Relaxed surfaces of SiCu12 (Im-3)

Miller indices refer to the conventional cell with roughly a = 6.8 Å. A slab's termination, or an adsorbate's site, needn't be the most stable one. Unless it was free, the lattice is the bulk crystal's, which may come from another functional.

A (310) slab (60 Cu and 5 Si atoms), relaxed in r2SCAN:
65
Lattice="6.7449 0 0 -3.3725 10.6647 0 0 0 23.6707" pbc="T T F"
Cu 0 0.339 7.344
Cu -1.272 7.392 7.28
Cu 1.272 7.392 7.28
Cu 3.372 3.747 7.37
Cu 2.16 1.509 7.523
Cu 4.585 1.509 7.523
Si 3.372 8.583 7.51
Cu -1.257 4.955 7.741
Cu 1.257 4.955 7.741
Cu 0 2.753 7.782
Cu -1.27 9.735 7.927
Cu 1.27 9.735 7.927
Cu 3.372 6.219 7.986
Cu 0 6.66 9.199
Cu 2.101 3.105 9.323
Cu 4.644 3.105 9.323
Cu 3.372 10.079 9.538
Cu -2.153 7.876 9.619
Cu 2.153 7.876 9.619
Si 0 4.288 9.68
Cu 2.141 0.635 9.835
Cu 4.604 0.635 9.835
Cu 0 9.052 9.986
Cu 0 1.881 10.122
Cu 2.135 5.461 10.102
Cu 4.61 5.461 10.102
Cu 3.372 2.392 11.327
Cu 0 5.893 11.516
Cu -2.101 9.471 11.526
Cu 2.101 9.471 11.526
Cu 1.234 3.611 11.662
Cu 5.511 3.611 11.662
Si 3.372 0 11.835
Cu -2.138 7.054 12.009
Cu 2.138 7.054 12.009
Cu 1.271 1.194 12.145
Cu 5.473 1.194 12.145
Cu 3.372 4.771 12.155
Cu 0 8.272 12.344
Cu 3.372 8.784 13.549
Cu -1.238 5.204 13.568
Cu 1.238 5.204 13.568
Cu 3.372 1.612 13.684
Cu -1.231 10.03 13.836
Cu 1.231 10.03 13.836
Si 3.372 6.377 13.991
Cu 0 0.585 14.133
Cu 1.22 2.788 14.052
Cu 5.525 2.788 14.052
Cu -1.272 7.56 14.348
Cu 1.272 7.56 14.348
Cu 3.372 4.005 14.472
Cu 2.103 0.93 15.744
Cu 4.642 0.93 15.744
Cu 0 4.446 15.685
Cu 2.115 5.709 15.93
Cu 4.63 5.709 15.93
Cu 3.372 7.912 15.889
Cu -1.212 9.156 16.148
Cu 1.212 9.156 16.148
Si 0 2.081 16.161
Cu 0 6.917 16.301
Cu 3.372 10.326 16.327
Cu 2.1 3.272 16.39
Cu 4.645 3.272 16.39

A (100) slab (48 Cu and 4 Si atoms), relaxed in r2SCAN with the first 17 atoms held:
52
Lattice="6.7449 0 0 0 6.7449 0 0 0 26.3991" pbc="T T F"
Cu 3.372 2.142 11.324
Cu 3.372 4.603 11.324
Cu 2.113 0 11.354
Cu 4.632 0 11.354
Si 0 0 12.584
Cu 1.231 2.113 12.584
Cu 5.514 2.113 12.584
Cu 1.231 4.632 12.584
Cu 5.514 4.632 12.584
Cu 2.113 0 13.815
Cu 4.632 0 13.815
Cu 3.372 2.142 13.844
Cu 3.372 4.603 13.844
Cu 0 1.231 14.697
Cu 1.26 3.372 14.726
Cu 5.485 3.372 14.726
Cu 0 5.514 14.697
Cu 2.088 0 7.161
Cu 4.657 0 7.161
Cu 3.372 2.103 7.221
Cu 3.372 4.642 7.221
Cu 0 1.223 7.948
Cu 1.262 3.372 7.943
Cu 5.483 3.372 7.943
Cu 0 5.522 7.948
Cu 2.109 1.27 9.231
Cu 4.636 1.27 9.231
Si 3.372 3.372 9.22
Cu 2.109 5.475 9.231
Cu 4.636 5.475 9.231
Cu 1.261 3.372 10.44
Cu 5.484 3.372 10.44
Cu 0 1.235 10.502
Cu 0 5.509 10.502
Si 3.372 3.372 15.941
Cu 2.143 1.248 15.968
Cu 4.601 1.248 15.968
Cu 2.143 5.497 15.968
Cu 4.601 5.497 15.968
Cu 0 1.21 17.179
Cu 1.277 3.372 17.174
Cu 5.468 3.372 17.174
Cu 0 5.535 17.179
Cu 3.372 2.14 18.067
Cu 3.372 4.605 18.067
Cu 2.116 0 18.185
Cu 4.629 0 18.185
Cu 1.208 2.094 19.243
Cu 5.537 2.094 19.243
Cu 1.208 4.651 19.243
Cu 5.537 4.651 19.243
Si 0 0 19.368

A (110) slab (36 Cu and 3 Si atoms), relaxed in r2SCAN:
39
Lattice="5.8413 0 0 -1.9471 5.5072 0 0 0 28.4893" pbc="T T F"
Cu 5.287 0.392 7.271
Cu 0.014 2.603 8.079
Cu 1.445 4.626 8.079
Cu 1.449 0.524 8.571
Cu 3.883 3.966 8.571
Cu 3.812 1.435 8.826
Si 1.968 2.739 9.398
Cu 0.001 4.13 10.082
Cu 0.015 1.522 10.365
Cu 2.464 4.985 10.365
Cu 2.451 0.891 10.954
Cu 3.871 2.9 10.954
Cu 1.428 3.121 11.799
Cu -1.431 5.142 11.892
Cu -0.509 1.88 12.761
Cu 1.952 5.36 12.761
Cu 1.922 1.234 13.356
Cu 3.371 3.283 13.356
Cu -0.01 4.138 13.637
Si 0 0 14.245
Cu 3.905 1.369 14.852
Cu 0.523 2.224 15.133
Cu 1.972 4.273 15.133
Cu 1.942 0.147 15.728
Cu 4.403 3.627 15.728
Cu 5.325 0.365 16.597
Cu 2.466 2.386 16.69
Cu 0.023 2.607 17.535
Cu 1.444 4.617 17.535
Cu 1.43 0.522 18.124
Cu 3.879 3.985 18.124
Cu 3.893 1.378 18.407
Si 1.927 2.768 19.092
Cu 0.082 4.072 19.663
Cu 0.011 1.541 19.918
Cu 2.445 4.983 19.918
Cu 2.449 0.881 20.41
Cu 3.88 2.905 20.41
Cu -1.393 5.116 21.218

A (111) slab (72 Cu and 6 Si atoms), relaxed in r2SCAN with the first 26 atoms held:
78
Lattice="9.5388 0 0 4.7694 8.2608 0 0 0 24.8938" pbc="T T F"
Cu 5.64 0.526 10.964
Cu 2.405 3.114 10.964
Cu 6.263 4.621 10.964
Cu 8.045 0.142 11.457
Cu 0.87 1.223 11.457
Si 4.769 2.754 11.473
Cu 8.669 4.285 11.49
Cu 11.033 5.365 11.49
Cu 5.393 6.896 11.457
Cu 8.915 6.872 11.49
Cu 3.276 0.886 11.983
Cu 7.133 2.394 11.983
Cu 3.899 4.981 11.983
Cu 10.409 3.28 12.911
Cu 7.175 5.867 12.911
Cu 11.033 7.375 12.911
Cu 5.393 1.389 13.404
Cu 8.915 1.365 13.437
Cu 3.276 2.896 13.404
Cu 5.64 3.976 13.404
Si 9.539 5.507 13.42
Cu 13.438 7.038 13.437
Cu 6.263 8.118 13.437
Cu 8.045 3.64 13.93
Cu 11.903 5.147 13.93
Cu 8.669 7.735 13.93
Cu 10.404 3.325 7.21
Cu 7.216 5.849 7.21
Cu 10.996 7.348 7.21
Si 9.539 5.507 7.448
Cu 8.949 1.35 7.649
Cu 5.476 1.462 7.588
Cu 3.297 2.788 7.588
Cu 5.535 4.012 7.588
Cu 13.433 7.075 7.649
Cu 6.233 8.096 7.649
Cu 7.997 3.611 7.964
Cu 11.952 5.12 7.964
Cu 8.667 7.79 7.964
Cu 7.18 0.375 9.033
Cu 1.505 1.855 9.033
Cu 5.624 6.03 9.033
Si 0 0 9.549
Cu 3.928 1.499 9.526
Cu 6.276 2.652 9.526
Cu 4.104 4.109 9.526
Cu 10.195 4.188 9.505
Cu 8.068 5.599 9.505
Cu 10.353 6.735 9.505
Cu 8.671 2.269 10.015
Cu 12.777 6.375 10.015
Cu 7.168 7.878 10.015
Cu 7.14 0.383 14.879
Cu 1.531 1.886 14.879
Cu 5.637 5.992 14.879
Si 0 0 15.345
Cu 3.955 1.526 15.389
Cu 6.24 2.662 15.389
Cu 4.113 4.073 15.389
Cu 10.204 4.151 15.367
Cu 8.032 5.609 15.367
Cu 10.38 6.762 15.367
Cu 8.684 2.231 15.861
Cu 12.804 6.406 15.861
Cu 7.128 7.885 15.861
Cu 5.641 0.47 16.93
Cu 2.356 3.14 16.93
Cu 6.311 4.65 16.93
Cu 8.075 0.165 17.245
Cu 0.875 1.186 17.245
Cu 5.359 6.91 17.245
Cu 8.773 4.249 17.305
Cu 11.011 5.473 17.305
Cu 8.832 6.799 17.305
Si 4.769 2.754 17.446
Cu 3.312 0.913 17.684
Cu 7.092 2.412 17.684
Cu 3.904 4.936 17.684

A (301) slab (60 Cu and 5 Si atoms), relaxed in r2SCAN with the first 24 atoms held:
65
Lattice="6.7449 0 0 3.3725 10.6647 0 0 0 24.5442" pbc="T T F"
Cu 2.113 6.01 10.37
Cu 4.632 6.01 10.37
Cu 2.142 0.129 10.668
Cu 4.603 0.129 10.668
Cu 6.745 4.563 10.818
Cu 3.372 8.032 11.075
Si 3.372 2.133 11.336
Cu 6.745 6.898 11.596
Cu 3.372 10.367 11.854
Cu 2.142 4.137 12.004
Cu 4.603 4.137 12.004
Cu 5.485 8.921 12.301
Cu 8.005 8.921 12.301
Cu 1.26 1.744 12.503
Cu 5.485 1.744 12.503
Cu 2.142 6.528 12.801
Cu 4.603 6.528 12.801
Cu 3.372 0.297 12.951
Cu 6.745 3.766 13.208
Si 3.372 8.532 13.469
Cu 3.372 2.632 13.729
Cu 6.745 6.101 13.987
Cu 4.603 10.536 14.137
Cu 8.887 10.536 14.137
Si 6.745 0.153 7.188
Cu 3.372 4.652 7.521
Cu 1.245 2.053 7.774
Cu 5.5 2.053 7.774
Cu 6.745 8.261 7.759
Cu 4.617 6.756 8.057
Cu 8.873 6.756 8.057
Cu 5.465 10.315 8.174
Cu 8.024 10.315 8.174
Cu 3.372 8.847 8.523
Cu 5.52 4.386 8.561
Cu 7.97 4.386 8.561
Cu 3.372 1.621 8.917
Si 6.745 6.351 9.105
Cu 6.745 0.456 9.544
Cu 3.372 3.93 9.778
Cu 5.48 8.409 9.855
Cu 8.01 8.409 9.855
Cu 1.253 2.507 10.171
Cu 5.492 2.507 10.171
Cu 2.092 4.655 14.408
Cu 4.652 4.655 14.408
Cu 5.496 8.154 14.6
Cu 7.994 8.154 14.6
Cu 1.258 2.266 14.931
Cu 5.487 2.266 14.931
Cu 3.372 6.721 15.029
Cu 6.745 10.206 15.399
Si 6.745 4.325 15.713
Cu 3.372 9.043 15.878
Cu 3.372 1.827 16.171
Cu 5.518 6.289 16.247
Cu 7.972 6.289 16.247
Cu 1.299 0.369 16.555
Cu 5.446 0.369 16.555
Cu 2.122 3.88 16.737
Cu 4.623 3.88 16.737
Cu 5.53 8.669 16.929
Cu 7.959 8.669 16.929
Cu 6.745 2.398 17.039
Cu 3.372 5.941 17.274

A (321) slab (72 Cu and 6 Si atoms), relaxed in r2SCAN:
78
Lattice="5.8413 0 0 -1.9471 14.5707 0 0 0 24.3137" pbc="T T F"
Cu 1.939 13.608 7.262
Cu 1.929 0.488 7.453
Cu 2.367 2.964 7.473
Cu 1.438 5.415 7.544
Cu -0.507 6.943 7.583
Cu 1.83 7.864 7.583
Si -0.055 9.294 7.587
Cu 3.901 10.772 7.727
Cu 0.496 11.614 7.695
Cu -1.471 13.184 7.813
Cu 5.33 1.038 7.912
Cu -0.004 3.497 8.131
Cu 3.847 4.998 8.182
Cu 3.894 8.46 8.821
Cu 1.908 9.926 8.93
Cu 2.506 12.276 9.138
Cu 3.451 0.272 9.293
Cu 3.898 2.675 9.327
Cu 1.35 1.757 9.406
Si 1.943 4.161 9.483
Cu -0.055 5.634 9.581
Cu 2.466 6.56 9.56
Cu 0.475 8.094 9.744
Cu -0.542 10.445 9.729
Cu 0.066 12.871 9.807
Cu 3.906 14.31 9.981
Cu 0.011 3.323 10.752
Cu 3.845 4.777 10.863
Cu 4.375 7.219 10.975
Cu 3.377 9.589 11.011
Cu 1.439 11.098 11.097
Cu 3.916 12.004 11.136
Si 1.983 13.476 11.222
Cu 4.466 1.314 11.343
Cu 1.987 0.389 11.367
Cu 2.452 2.819 11.437
Cu 1.399 5.324 11.544
Cu 1.938 7.73 11.724
Cu -0.061 9.243 11.875
Cu 0.061 12.613 12.439
Cu 3.903 14.126 12.59
Cu 0.548 1.961 12.77
Cu -0.505 4.466 12.876
Cu -0.04 6.897 12.947
Cu 3.322 5.972 12.971
Si 3.858 8.38 13.091
Cu 1.925 9.852 13.177
Cu 4.402 10.758 13.217
Cu 3.413 0.066 13.338
Cu 2.464 12.267 13.303
Cu 3.944 2.509 13.45
Cu 1.936 3.962 13.562
Cu 1.935 7.546 14.333
Cu -0.066 8.985 14.507
Cu 0.542 11.411 14.584
Cu -0.475 13.762 14.569
Cu 2.002 1.652 14.733
Cu 5.322 0.725 14.753
Si 0.004 3.124 14.83
Cu 0.597 5.528 14.907
Cu 3.89 4.611 14.987
Cu 4.338 7.013 15.02
Cu 3.335 9.58 15.176
Cu 3.934 11.93 15.384
Cu 1.947 13.396 15.493
Cu 3.941 2.287 16.132
Cu 1.951 3.788 16.182
Cu 2.459 6.247 16.402
Cu 1.471 8.672 16.501
Cu -0.496 10.242 16.619
Cu 1.94 11.084 16.587
Cu 2.454 0.343 16.731
Si 0.055 12.562 16.726
Cu -1.83 13.992 16.731
Cu 0.509 1.87 16.77
Cu -0.42 4.321 16.84
Cu 0.018 6.797 16.861
Cu 3.902 8.248 17.051
